Relaxed structures from a DFT study of rutile TiO2 with 1 Al for Ti and 1 F for O in 8 formula units; lowest arrangement found, (001) film at -2% biaxial strain

They can include metastable forms, forms that only their symmetry keeps from distorting, and reference structures, such as a clean host or a free molecule. Many lattices were held, and may come from another functional. Learned potentials proposed many of the starting structures, and made any amorphous part.

A crystal, started in the rutile structure (AlTi7O15F), relaxed in PBEsol while clamped as a (001) film:
{"group": "Cm", "cell": {"a": 13.505, "b": 6.298, "c": 6.405, "beta": 118.18}, "sites": [["Al", "2a", 0.3704, 0.5, 0.372], ["F", "2a", 0.4901, 0.5, 0.2933], ["O", "2a", 0.0006, 0.5, 0.8033], ["O", "2a", 0.2483, 0, 0.5556], ["O", "2a", 0.2497, 0, 0.9493], ["O", "2a", 0.2507, 0.5, 0.0564], ["O", "2a", 0.2513, 0.5, 0.449], ["O", "2a", 0.4946, 0.5, 0.6796], ["O", "2a", 0.4993, 0, 0.1951], ["O", "4b", 0.121, 0.1945, 0.1228], ["O", "4b", 0.1217, 0.302, 0.6194], ["O", "4b", 0.3726, 0.2, 0.3721], ["O", "4b", 0.3733, 0.304, 0.8734], ["Ti", "2a", 0.1325, 0.5, 0.1444], ["Ti", "2a", 0.1357, 0, 0.6529], ["Ti", "2a", 0.2466, 0.5, 0.7558], ["Ti", "2a", 0.25, 0, 0.2612], ["Ti", "2a", 0.3843, 0, 0.8793], ["Ti", "2a", 0.4938, 0, 0.4936], ["Ti", "2a", 0.4971, 0.5, 0.966]]}

A crystal, started in the rutile structure (AlTi7O15F), relaxed in r2SCAN+rVV10 while clamped as a (001) film:
{"group": "Cm", "cell": {"a": 13.527, "b": 6.287, "c": 6.383, "beta": 118.06}, "sites": [["Al", "2a", 0.3703, 0.5, 0.3724], ["F", "2a", 0.4898, 0.5, 0.2937], ["O", "2a", 0.0005, 0.5, 0.8036], ["O", "2a", 0.2485, 0, 0.5557], ["O", "2a", 0.2492, 0, 0.9486], ["O", "2a", 0.2513, 0.5, 0.0572], ["O", "2a", 0.2517, 0.5, 0.449], ["O", "2a", 0.4942, 0.5, 0.6794], ["O", "2a", 0.4996, 0, 0.1958], ["O", "4b", 0.1211, 0.1945, 0.1233], ["O", "4b", 0.1218, 0.3018, 0.6192], ["O", "4b", 0.3727, 0.2008, 0.3721], ["O", "4b", 0.3736, 0.3039, 0.8743], ["Ti", "2a", 0.1325, 0.5, 0.1422], ["Ti", "2a", 0.1348, 0, 0.6514], ["Ti", "2a", 0.2467, 0.5, 0.7542], ["Ti", "2a", 0.2504, 0, 0.2613], ["Ti", "2a", 0.3838, 0, 0.8801], ["Ti", "2a", 0.4936, 0, 0.4932], ["Ti", "2a", 0.4971, 0.5, 0.967]]}

A crystal, started in the rutile structure (AlTi7O15F), relaxed in LDA while clamped as a (001) film:
{"group": "Cm", "cell": {"a": 13.404, "b": 6.246, "c": 6.33, "beta": 118.08}, "sites": [["Al", "2a", 0.3703, 0.5, 0.372], ["F", "2a", 0.4906, 0.5, 0.2937], ["O", "2a", 0.0013, 0.5, 0.8043], ["O", "2a", 0.2484, 0, 0.5564], ["O", "2a", 0.2502, 0, 0.9503], ["O", "2a", 0.2509, 0.5, 0.0561], ["O", "2a", 0.2514, 0.5, 0.4496], ["O", "2a", 0.4944, 0.5, 0.6797], ["O", "2a", 0.4996, 0, 0.1957], ["O", "4b", 0.1211, 0.1946, 0.1236], ["O", "4b", 0.1216, 0.3016, 0.6191], ["O", "4b", 0.3727, 0.2006, 0.3724], ["O", "4b", 0.3735, 0.3038, 0.8744], ["Ti", "2a", 0.1319, 0.5, 0.1398], ["Ti", "2a", 0.1347, 0, 0.6526], ["Ti", "2a", 0.2464, 0.5, 0.752], ["Ti", "2a", 0.2501, 0, 0.2609], ["Ti", "2a", 0.3835, 0, 0.8791], ["Ti", "2a", 0.4937, 0, 0.4927], ["Ti", "2a", 0.4971, 0.5, 0.9685]]}
